Relaxed structures from a DFT study of the reaction GeH3Cl(g) → GeH3* + Cl* (dissociative adsorption) at the two atoms of one dimer (bare Si and bare Si) on otherwise H-covered Si(001)-2×1

They can include metastable forms, forms that only their symmetry keeps from distorting, and reference structures, such as a clean host or a free molecule. Many lattices were held, and may come from another functional. Learned potentials proposed many of the starting structures, and made any amorphous part.

A slab (1 Cl, 1 Ge, 49 H and 112 Si atoms), relaxed in r2SCAN+rVV10 with the first 64 atoms held:
163
Lattice="15.3748 0 0 0 15.3748 0 0 0 27.5" pbc="T T F"
H 1.922 0.789 6
H 5.766 0.789 6
H 9.609 0.789 6
H 13.453 0.789 6
H 1.922 3.055 6
H 5.766 3.055 6
H 9.609 3.055 6
H 13.453 3.055 6
H 1.922 4.633 6
H 5.766 4.633 6
H 9.609 4.633 6
H 13.453 4.633 6
H 1.922 6.899 6
H 5.766 6.899 6
H 9.609 6.899 6
H 13.453 6.899 6
H 1.922 8.476 6
H 5.766 8.476 6
H 9.609 8.476 6
H 13.453 8.476 6
H 1.922 10.742 6
H 5.766 10.742 6
H 9.609 10.742 6
H 13.453 10.742 6
H 1.922 12.32 6
H 5.766 12.32 6
H 9.609 12.32 6
H 13.453 12.32 6
H 1.922 14.586 6
H 5.766 14.586 6
H 9.609 14.586 6
H 13.453 14.586 6
Si 1.922 1.922 6.968
Si 5.766 1.922 6.968
Si 9.609 1.922 6.968
Si 13.453 1.922 6.968
Si 1.922 5.766 6.968
Si 5.766 5.766 6.968
Si 9.609 5.766 6.968
Si 13.453 5.766 6.968
Si 1.922 9.609 6.968
Si 5.766 9.609 6.968
Si 9.609 9.609 6.968
Si 13.453 9.609 6.968
Si 1.922 13.453 6.968
Si 5.766 13.453 6.968
Si 9.609 13.453 6.968
Si 13.453 13.453 6.968
Si 0 1.922 8.327
Si 3.844 1.922 8.327
Si 7.687 1.922 8.327
Si 11.531 1.922 8.327
Si 0 5.766 8.327
Si 3.844 5.766 8.327
Si 7.687 5.766 8.327
Si 11.531 5.766 8.327
Si 0 9.609 8.327
Si 3.844 9.609 8.327
Si 7.687 9.609 8.327
Si 11.531 9.609 8.327
Si 0 13.453 8.327
Si 3.844 13.453 8.327
Si 7.687 13.453 8.327
Si 11.531 13.453 8.327
Si 3.877 0 9.684
Si 7.656 0 9.683
Si 11.564 0 9.682
Si 15.342 0 9.682
Si 3.874 3.844 9.682
Si 7.653 3.842 9.679
Si 11.567 3.843 9.681
Si 15.338 3.845 9.685
Si 3.875 7.687 9.682
Si 7.66 7.687 9.683
Si 11.568 7.687 9.683
Si 15.339 7.687 9.684
Si 3.874 11.531 9.683
Si 7.652 11.532 9.679
Si 11.565 11.532 9.682
Si 15.337 11.53 9.686
Si 9.608 3.838 10.944
Si 9.606 11.535 10.947
Si 1.922 0 10.955
Si 1.92 3.845 10.955
Si 1.921 7.688 10.955
Si 9.614 7.687 10.956
Si 1.919 11.53 10.955
Si 9.61 15.373 10.956
Si 5.767 -0.001 11.124
Si 13.454 0 11.122
Si 5.765 3.842 11.12
Si 13.449 3.852 11.132
Si 5.768 7.688 11.117
Si 13.455 7.687 11.13
Si 5.765 11.532 11.121
Si 13.449 11.524 11.132
Si 1.921 1.922 12.269
Si 9.612 1.922 12.265
Si 1.921 5.766 12.27
Si 9.647 5.758 12.26
Si 1.92 9.609 12.27
Si 9.643 9.615 12.263
Si 1.921 13.453 12.269
Si 9.612 13.451 12.268
Si 5.766 1.923 12.524
Si 13.453 1.923 12.521
Si 5.763 5.768 12.517
Si 13.435 5.772 12.54
Si 5.762 9.606 12.518
Si 13.434 9.603 12.539
Si 5.767 13.452 12.526
Si 13.452 13.452 12.522
Si 7.807 5.739 13.734
Si 7.803 9.637 13.741
Si 0.109 1.923 13.762
Si 3.734 1.922 13.762
Si 7.8 1.921 13.759
Si 11.424 1.926 13.759
Si 0.105 5.769 13.761
Si 3.735 5.766 13.763
Si 11.411 5.844 13.799
Si 11.41 9.538 13.797
Si 0.104 9.606 13.761
Si 3.735 9.61 13.763
Si 7.801 13.449 13.764
Si 11.424 13.446 13.763
Si 0.108 13.452 13.762
Si 3.734 13.453 13.761
Si 8.681 7.687 14.705
Si 0.718 0 14.978
Si 3.125 0 14.979
Si 8.41 -0.001 14.978
Si 10.817 0 14.975
Si 0.717 3.847 14.978
Si 3.125 3.844 14.979
Si 8.433 3.84 14.972
Si 10.842 3.867 14.961
Si 0.719 7.687 14.981
Si 3.127 7.688 14.98
Si 0.717 11.528 14.978
Si 3.124 11.532 14.979
Si 8.434 11.533 14.983
Si 10.842 11.507 14.97
Si 10.988 7.693 15.248
H 0.187 0 16.374
H 3.659 0 16.373
H 7.876 0.002 16.373
H 11.347 0.003 16.371
H 0.188 3.844 16.374
H 3.66 3.844 16.373
H 11.348 3.838 16.369
H 7.882 3.858 16.363
H 0.192 7.687 16.378
H 3.665 7.688 16.374
H 0.188 11.53 16.374
H 3.66 11.531 16.373
H 7.885 11.512 16.372
H 11.351 11.529 16.375
Cl 7.572 7.681 16.915
H 9.691 5.631 17.485
Ge 9.081 6.762 18.283
H 10.014 7.893 18.656
H 8.154 6.318 19.407

A slab (1 Cl, 1 Ge, 49 H and 112 Si atoms), relaxed in r2SCAN+rVV10 with the first 64 atoms held:
163
Lattice="15.3748 0 0 0 15.3748 0 0 0 27.5" pbc="T T F"
H 1.922 0.789 6
H 5.766 0.789 6
H 9.609 0.789 6
H 13.453 0.789 6
H 1.922 3.055 6
H 5.766 3.055 6
H 9.609 3.055 6
H 13.453 3.055 6
H 1.922 4.633 6
H 5.766 4.633 6
H 9.609 4.633 6
H 13.453 4.633 6
H 1.922 6.899 6
H 5.766 6.899 6
H 9.609 6.899 6
H 13.453 6.899 6
H 1.922 8.476 6
H 5.766 8.476 6
H 9.609 8.476 6
H 13.453 8.476 6
H 1.922 10.742 6
H 5.766 10.742 6
H 9.609 10.742 6
H 13.453 10.742 6
H 1.922 12.32 6
H 5.766 12.32 6
H 9.609 12.32 6
H 13.453 12.32 6
H 1.922 14.586 6
H 5.766 14.586 6
H 9.609 14.586 6
H 13.453 14.586 6
Si 1.922 1.922 6.968
Si 5.766 1.922 6.968
Si 9.609 1.922 6.968
Si 13.453 1.922 6.968
Si 1.922 5.766 6.968
Si 5.766 5.766 6.968
Si 9.609 5.766 6.968
Si 13.453 5.766 6.968
Si 1.922 9.609 6.968
Si 5.766 9.609 6.968
Si 9.609 9.609 6.968
Si 13.453 9.609 6.968
Si 1.922 13.453 6.968
Si 5.766 13.453 6.968
Si 9.609 13.453 6.968
Si 13.453 13.453 6.968
Si 0 1.922 8.327
Si 3.844 1.922 8.327
Si 7.687 1.922 8.327
Si 11.531 1.922 8.327
Si 0 5.766 8.327
Si 3.844 5.766 8.327
Si 7.687 5.766 8.327
Si 11.531 5.766 8.327
Si 0 9.609 8.327
Si 3.844 9.609 8.327
Si 7.687 9.609 8.327
Si 11.531 9.609 8.327
Si 0 13.453 8.327
Si 3.844 13.453 8.327
Si 7.687 13.453 8.327
Si 11.531 13.453 8.327
Si 3.876 0 9.683
Si 7.655 0 9.683
Si 11.563 0 9.684
Si 15.342 0 9.683
Si 3.875 3.844 9.683
Si 7.653 3.844 9.682
Si 11.563 3.844 9.683
Si 15.342 3.844 9.682
Si 3.876 7.687 9.683
Si 7.654 7.687 9.681
Si 11.566 7.687 9.681
Si 15.343 7.687 9.682
Si 3.875 11.531 9.683
Si 7.653 11.531 9.682
Si 11.564 11.531 9.683
Si 15.342 11.531 9.683
Si 9.61 7.688 10.949
Si 1.921 0 10.955
Si 9.609 0 10.957
Si 1.921 3.844 10.955
Si 9.607 3.843 10.953
Si 1.922 7.687 10.956
Si 1.921 11.53 10.956
Si 9.607 11.533 10.953
Si 5.766 0 11.124
Si 13.452 0 11.124
Si 5.764 3.843 11.122
Si 13.453 3.843 11.123
Si 5.765 7.687 11.122
Si 13.454 7.687 11.123
Si 5.764 11.531 11.123
Si 13.453 11.531 11.123
Si 1.921 1.922 12.269
Si 9.608 1.923 12.27
Si 1.922 5.766 12.27
Si 9.612 5.768 12.264
Si 1.921 9.609 12.271
Si 9.612 9.608 12.263
Si 1.921 13.452 12.269
Si 9.608 13.452 12.27
Si 5.765 1.922 12.524
Si 13.452 1.922 12.524
Si 5.762 5.766 12.522
Si 13.456 5.765 12.523
Si 5.762 9.609 12.523
Si 13.455 9.609 12.523
Si 5.765 13.452 12.525
Si 13.452 13.452 12.524
Si 0.109 1.922 13.762
Si 3.733 1.922 13.762
Si 7.796 1.924 13.764
Si 11.421 1.923 13.763
Si 0.11 5.766 13.764
Si 3.733 5.766 13.765
Si 7.796 5.757 13.755
Si 11.423 5.767 13.755
Si 0.11 9.608 13.765
Si 3.733 9.609 13.765
Si 7.797 9.617 13.755
Si 11.422 9.606 13.755
Si 0.109 13.452 13.762
Si 3.733 13.452 13.762
Si 7.797 13.45 13.764
Si 11.421 13.451 13.763
Si 8.426 7.686 14.949
Si 0.717 0 14.979
Si 3.125 0 14.979
Si 8.404 -0.001 14.981
Si 10.812 0 14.981
Si 0.718 3.843 14.981
Si 3.125 3.843 14.982
Si 8.408 3.844 14.985
Si 10.815 3.847 14.98
Si 0.719 7.687 14.983
Si 3.127 7.687 14.986
Si 10.841 7.686 14.991
Si 0.718 11.531 14.981
Si 3.126 11.531 14.982
Si 8.408 11.529 14.985
Si 10.815 11.525 14.98
H 0.184 0 16.373
H 3.659 0 16.373
H 7.871 -0.001 16.375
H 11.346 0 16.374
H 0.182 3.844 16.375
H 3.66 3.843 16.375
H 11.349 3.848 16.374
H 7.871 3.851 16.377
H 0.184 7.685 16.376
H 3.66 7.687 16.379
H 0.183 11.531 16.375
H 3.66 11.533 16.375
H 7.871 11.523 16.377
H 11.35 11.523 16.374
Cl 7.657 7.686 16.885
Ge 11.782 7.701 17.18
H 12.75 8.879 17.301
H 12.569 6.411 17.417
H 10.712 7.832 18.26

A slab (1 Cl, 1 Ge, 49 H and 112 Si atoms), relaxed in r2SCAN+rVV10 with the first 64 atoms held:
163
Lattice="15.3748 0 0 0 15.3748 0 0 0 27.5" pbc="T T F"
H 1.922 0.789 6
H 5.766 0.789 6
H 9.609 0.789 6
H 13.453 0.789 6
H 1.922 3.055 6
H 5.766 3.055 6
H 9.609 3.055 6
H 13.453 3.055 6
H 1.922 4.633 6
H 5.766 4.633 6
H 9.609 4.633 6
H 13.453 4.633 6
H 1.922 6.899 6
H 5.766 6.899 6
H 9.609 6.899 6
H 13.453 6.899 6
H 1.922 8.476 6
H 5.766 8.476 6
H 9.609 8.476 6
H 13.453 8.476 6
H 1.922 10.742 6
H 5.766 10.742 6
H 9.609 10.742 6
H 13.453 10.742 6
H 1.922 12.32 6
H 5.766 12.32 6
H 9.609 12.32 6
H 13.453 12.32 6
H 1.922 14.586 6
H 5.766 14.586 6
H 9.609 14.586 6
H 13.453 14.586 6
Si 1.922 1.922 6.968
Si 5.766 1.922 6.968
Si 9.609 1.922 6.968
Si 13.453 1.922 6.968
Si 1.922 5.766 6.968
Si 5.766 5.766 6.968
Si 9.609 5.766 6.968
Si 13.453 5.766 6.968
Si 1.922 9.609 6.968
Si 5.766 9.609 6.968
Si 9.609 9.609 6.968
Si 13.453 9.609 6.968
Si 1.922 13.453 6.968
Si 5.766 13.453 6.968
Si 9.609 13.453 6.968
Si 13.453 13.453 6.968
Si 0 1.922 8.327
Si 3.844 1.922 8.327
Si 7.687 1.922 8.327
Si 11.531 1.922 8.327
Si 0 5.766 8.327
Si 3.844 5.766 8.327
Si 7.687 5.766 8.327
Si 11.531 5.766 8.327
Si 0 9.609 8.327
Si 3.844 9.609 8.327
Si 7.687 9.609 8.327
Si 11.531 9.609 8.327
Si 0 13.453 8.327
Si 3.844 13.453 8.327
Si 7.687 13.453 8.327
Si 11.531 13.453 8.327
Si 3.877 0 9.684
Si 7.657 0 9.683
Si 11.565 0 9.683
Si 15.343 0 9.682
Si 3.874 3.844 9.682
Si 7.653 3.843 9.679
Si 11.567 3.843 9.681
Si 15.337 3.845 9.686
Si 3.875 7.687 9.682
Si 7.661 7.687 9.683
Si 11.569 7.687 9.684
Si 15.339 7.687 9.684
Si 3.874 11.531 9.682
Si 7.653 11.532 9.679
Si 11.566 11.532 9.682
Si 15.337 11.53 9.686
Si 9.609 3.838 10.945
Si 9.607 11.536 10.946
Si 1.922 0 10.955
Si 9.611 -0.001 10.956
Si 1.92 3.844 10.955
Si 1.921 7.687 10.955
Si 9.615 7.688 10.956
Si 1.92 11.53 10.955
Si 5.768 0 11.123
Si 13.455 0 11.123
Si 5.765 3.842 11.119
Si 13.449 3.852 11.133
Si 5.768 7.688 11.116
Si 13.455 7.688 11.131
Si 5.765 11.533 11.119
Si 13.449 11.523 11.133
Si 1.923 1.922 12.269
Si 9.614 1.923 12.265
Si 1.921 5.766 12.27
Si 9.647 5.758 12.26
Si 1.92 9.609 12.27
Si 9.644 9.616 12.263
Si 1.923 13.452 12.269
Si 9.614 13.452 12.268
Si 5.768 1.923 12.523
Si 13.455 1.923 12.522
Si 5.762 5.768 12.515
Si 13.434 5.772 12.543
Si 5.762 9.608 12.516
Si 13.434 9.603 12.542
Si 5.769 13.452 12.525
Si 13.454 13.453 12.523
Si 7.805 5.739 13.731
Si 7.802 9.64 13.737
Si 0.111 1.922 13.763
Si 3.737 1.922 13.761
Si 7.801 1.921 13.759
Si 11.425 1.927 13.761
Si 0.105 5.768 13.762
Si 3.736 5.766 13.762
Si 11.408 5.845 13.801
Si 11.409 9.538 13.8
Si 0.105 9.606 13.762
Si 3.735 9.61 13.762
Si 7.802 13.45 13.763
Si 11.425 13.446 13.763
Si 0.111 13.452 13.762
Si 3.736 13.453 13.761
Si 8.675 7.689 14.7
Si 0.721 -0.001 14.979
Si 3.128 0 14.978
Si 8.411 0 14.978
Si 10.819 0 14.975
Si 0.719 3.846 14.978
Si 3.127 3.843 14.978
Si 8.432 3.841 14.971
Si 10.841 3.868 14.962
Si 0.721 7.687 14.982
Si 3.128 7.688 14.98
Si 0.719 11.528 14.979
Si 3.126 11.532 14.979
Si 8.434 11.534 14.983
Si 10.841 11.508 14.97
Si 10.981 7.693 15.252
H 0.19 0 16.374
H 3.663 0 16.373
H 7.877 0.003 16.373
H 11.348 0.002 16.372
H 0.191 3.843 16.375
H 3.662 3.844 16.373
H 11.347 3.839 16.37
H 7.877 3.859 16.361
H 0.194 7.686 16.379
H 3.668 7.688 16.373
H 0.19 11.531 16.375
H 3.662 11.531 16.373
H 7.882 11.512 16.37
H 11.351 11.533 16.374
Cl 7.529 7.698 16.898
H 9.644 5.644 17.464
Ge 9.011 6.754 18.274
H 9.932 7.882 18.683
H 8.072 6.281 19.376

A slab (1 Cl, 1 Ge, 49 H and 112 Si atoms), relaxed in r2SCAN+rVV10 with the first 64 atoms held:
163
Lattice="15.3748 0 0 0 15.3748 0 0 0 27.5" pbc="T T F"
H 1.922 0.789 6
H 5.766 0.789 6
H 9.609 0.789 6
H 13.453 0.789 6
H 1.922 3.055 6
H 5.766 3.055 6
H 9.609 3.055 6
H 13.453 3.055 6
H 1.922 4.633 6
H 5.766 4.633 6
H 9.609 4.633 6
H 13.453 4.633 6
H 1.922 6.899 6
H 5.766 6.899 6
H 9.609 6.899 6
H 13.453 6.899 6
H 1.922 8.476 6
H 5.766 8.476 6
H 9.609 8.476 6
H 13.453 8.476 6
H 1.922 10.742 6
H 5.766 10.742 6
H 9.609 10.742 6
H 13.453 10.742 6
H 1.922 12.32 6
H 5.766 12.32 6
H 9.609 12.32 6
H 13.453 12.32 6
H 1.922 14.586 6
H 5.766 14.586 6
H 9.609 14.586 6
H 13.453 14.586 6
Si 1.922 1.922 6.968
Si 5.766 1.922 6.968
Si 9.609 1.922 6.968
Si 13.453 1.922 6.968
Si 1.922 5.766 6.968
Si 5.766 5.766 6.968
Si 9.609 5.766 6.968
Si 13.453 5.766 6.968
Si 1.922 9.609 6.968
Si 5.766 9.609 6.968
Si 9.609 9.609 6.968
Si 13.453 9.609 6.968
Si 1.922 13.453 6.968
Si 5.766 13.453 6.968
Si 9.609 13.453 6.968
Si 13.453 13.453 6.968
Si 0 1.922 8.327
Si 3.844 1.922 8.327
Si 7.687 1.922 8.327
Si 11.531 1.922 8.327
Si 0 5.766 8.327
Si 3.844 5.766 8.327
Si 7.687 5.766 8.327
Si 11.531 5.766 8.327
Si 0 9.609 8.327
Si 3.844 9.609 8.327
Si 7.687 9.609 8.327
Si 11.531 9.609 8.327
Si 0 13.453 8.327
Si 3.844 13.453 8.327
Si 7.687 13.453 8.327
Si 11.531 13.453 8.327
Si 3.877 0 9.684
Si 7.656 0 9.683
Si 11.565 0 9.681
Si 15.343 0 9.681
Si 3.874 3.844 9.682
Si 7.653 3.842 9.679
Si 11.565 3.842 9.68
Si 15.335 3.845 9.685
Si 3.876 7.688 9.683
Si 7.661 7.688 9.684
Si 11.568 7.688 9.684
Si 15.339 7.687 9.683
Si 3.873 11.531 9.683
Si 7.652 11.532 9.679
Si 11.563 11.53 9.684
Si 15.335 11.529 9.686
Si 9.608 3.836 10.944
Si 1.922 0.001 10.955
Si 9.611 0.002 10.953
Si 1.918 3.844 10.953
Si 1.921 7.687 10.954
Si 9.614 7.686 10.959
Si 1.919 11.531 10.955
Si 9.604 11.531 10.951
Si 5.767 0.002 11.124
Si 13.455 0.001 11.12
Si 5.765 3.842 11.12
Si 13.447 3.852 11.132
Si 5.769 7.688 11.119
Si 13.455 7.687 11.13
Si 5.764 11.533 11.121
Si 13.447 11.522 11.133
Si 1.921 1.923 12.269
Si 9.613 1.923 12.267
Si 1.917 5.765 12.268
Si 9.647 5.756 12.259
Si 1.916 9.609 12.269
Si 9.643 9.611 12.273
Si 1.921 13.453 12.269
Si 9.616 13.453 12.261
Si 5.769 1.924 12.526
Si 13.45 1.922 12.521
Si 5.766 5.768 12.518
Si 13.429 5.773 12.542
Si 5.764 9.608 12.521
Si 13.43 9.601 12.541
Si 5.768 13.453 12.524
Si 13.453 13.454 12.519
Si 7.81 5.74 13.734
Si 0.107 1.923 13.76
Si 3.735 1.923 13.761
Si 7.803 1.929 13.763
Si 11.424 1.931 13.762
Si 0.101 5.767 13.759
Si 3.735 5.76 13.756
Si 11.405 5.844 13.804
Si 11.409 9.528 13.807
Si 0.101 9.606 13.761
Si 3.732 9.609 13.761
Si 7.8 9.637 13.758
Si 0.108 13.454 13.761
Si 3.736 13.456 13.762
Si 7.805 13.46 13.753
Si 11.426 13.451 13.758
Si 8.689 7.684 14.706
Si 0.716 0.002 14.979
Si 3.123 0.002 14.98
Si 8.412 0.004 14.977
Si 10.82 0.002 14.975
Si 0.714 3.847 14.977
Si 3.122 3.843 14.979
Si 8.437 3.845 14.981
Si 10.844 3.87 14.97
Si 0.713 7.685 14.979
Si 3.117 7.681 14.966
Si 0.711 11.529 14.977
Si 3.118 11.533 14.974
Si 8.455 11.55 14.966
Si 10.859 11.51 14.964
Si 10.983 7.685 15.268
H 5.755 9.709 16.17
H 0.185 0 16.374
H 3.659 0 16.374
H 11.35 -0.002 16.37
H 0.186 3.844 16.374
H 3.66 3.848 16.373
H 11.354 3.841 16.373
H 7.882 3.868 16.366
H 0.195 7.686 16.379
H 3.651 7.671 16.363
H 0.188 11.532 16.376
H 3.651 11.531 16.373
H 11.357 11.543 16.371
H 7.917 11.556 16.36
H 7.876 15.371 16.371
Cl 7.521 7.459 16.99
Ge 6.213 9.173 17.513
H 5.125 8.518 18.343
H 7.11 10.106 18.303

A slab (1 Cl, 1 Ge, 49 H and 112 Si atoms), relaxed in r2SCAN+rVV10 with the first 64 atoms held:
163
Lattice="15.3748 0 0 0 15.3748 0 0 0 27.5" pbc="T T F"
H 1.922 0.789 6
H 5.766 0.789 6
H 9.609 0.789 6
H 13.453 0.789 6
H 1.922 3.055 6
H 5.766 3.055 6
H 9.609 3.055 6
H 13.453 3.055 6
H 1.922 4.633 6
H 5.766 4.633 6
H 9.609 4.633 6
H 13.453 4.633 6
H 1.922 6.899 6
H 5.766 6.899 6
H 9.609 6.899 6
H 13.453 6.899 6
H 1.922 8.476 6
H 5.766 8.476 6
H 9.609 8.476 6
H 13.453 8.476 6
H 1.922 10.742 6
H 5.766 10.742 6
H 9.609 10.742 6
H 13.453 10.742 6
H 1.922 12.32 6
H 5.766 12.32 6
H 9.609 12.32 6
H 13.453 12.32 6
H 1.922 14.586 6
H 5.766 14.586 6
H 9.609 14.586 6
H 13.453 14.586 6
Si 1.922 1.922 6.968
Si 5.766 1.922 6.968
Si 9.609 1.922 6.968
Si 13.453 1.922 6.968
Si 1.922 5.766 6.968
Si 5.766 5.766 6.968
Si 9.609 5.766 6.968
Si 13.453 5.766 6.968
Si 1.922 9.609 6.968
Si 5.766 9.609 6.968
Si 9.609 9.609 6.968
Si 13.453 9.609 6.968
Si 1.922 13.453 6.968
Si 5.766 13.453 6.968
Si 9.609 13.453 6.968
Si 13.453 13.453 6.968
Si 0 1.922 8.327
Si 3.844 1.922 8.327
Si 7.687 1.922 8.327
Si 11.531 1.922 8.327
Si 0 5.766 8.327
Si 3.844 5.766 8.327
Si 7.687 5.766 8.327
Si 11.531 5.766 8.327
Si 0 9.609 8.327
Si 3.844 9.609 8.327
Si 7.687 9.609 8.327
Si 11.531 9.609 8.327
Si 0 13.453 8.327
Si 3.844 13.453 8.327
Si 7.687 13.453 8.327
Si 11.531 13.453 8.327
Si 3.877 0 9.682
Si 7.654 0.001 9.682
Si 11.562 0 9.683
Si 15.342 0 9.684
Si 3.881 3.845 9.685
Si 7.652 3.843 9.681
Si 11.568 3.842 9.677
Si 15.345 3.844 9.683
Si 3.879 7.688 9.684
Si 7.649 7.688 9.684
Si 11.557 7.688 9.684
Si 15.343 7.688 9.682
Si 3.882 11.529 9.686
Si 7.653 11.531 9.683
Si 11.568 11.533 9.678
Si 15.346 11.531 9.683
Si 9.613 3.833 10.94
Si 9.614 11.539 10.944
Si 1.922 0 10.955
Si 9.607 0 10.956
Si 1.924 3.844 10.955
Si 1.923 7.688 10.955
Si 9.603 7.69 10.959
Si 1.925 11.53 10.955
Si 5.765 -0.001 11.122
Si 13.451 0.001 11.123
Si 13.454 3.842 11.12
Si 5.769 3.85 11.132
Si 5.763 7.689 11.131
Si 13.449 7.689 11.117
Si 5.77 11.524 11.134
Si 13.454 11.534 11.12
Si 1.922 1.922 12.269
Si 9.606 1.923 12.267
Si 1.923 5.766 12.27
Si 9.569 5.753 12.255
Si 1.925 9.609 12.27
Si 9.573 9.621 12.267
Si 1.923 13.453 12.269
Si 9.604 13.453 12.265
Si 5.766 1.922 12.521
Si 13.452 1.924 12.526
Si 5.779 5.771 12.538
Si 13.458 5.768 12.516
Si 5.784 9.604 12.544
Si 13.458 9.608 12.519
Si 5.768 13.453 12.523
Si 13.453 13.453 12.524
Si 11.414 5.73 13.733
Si 11.421 9.655 13.749
Si 0.11 1.921 13.762
Si 3.735 1.922 13.762
Si 7.794 1.926 13.761
Si 11.418 1.923 13.763
Si 0.109 5.765 13.764
Si 3.737 5.769 13.763
Si 7.806 5.833 13.793
Si 7.809 9.546 13.807
Si 0.111 9.611 13.763
Si 3.738 9.607 13.764
Si 7.796 13.445 13.765
Si 0.11 13.453 13.761
Si 3.736 13.452 13.762
Si 11.417 13.454 13.755
Si 10.491 7.69 14.622
Si 0.719 0 14.98
Si 3.127 0 14.979
Si 8.401 -0.001 14.976
Si 10.808 0 14.978
Si 0.719 3.842 14.979
Si 3.127 3.846 14.979
Si 10.777 3.839 14.979
Si 8.37 3.865 14.969
Si 0.716 7.688 14.979
Si 3.124 7.688 14.985
Si 0.72 11.533 14.98
Si 3.127 11.529 14.98
Si 8.381 11.513 14.984
Si 10.788 11.55 14.991
Si 8.226 7.683 15.238
H 11.482 7.693 16.286
H 0.184 -0.001 16.373
H 3.658 0 16.374
H 7.872 0.001 16.371
H 0.182 3.845 16.373
H 3.656 3.844 16.375
H 7.862 3.844 16.374
H 11.332 3.872 16.367
H 0.173 7.688 16.371
H 3.65 7.687 16.381
H 0.184 11.532 16.373
H 3.657 11.533 16.375
H 7.869 11.539 16.386
H 11.361 11.548 16.366
H 11.345 15.373 16.371
Ge 11.119 7.519 17.816
H 10.132 6.375 17.95
Cl 10.179 9.349 18.383
H 12.418 7.39 18.602
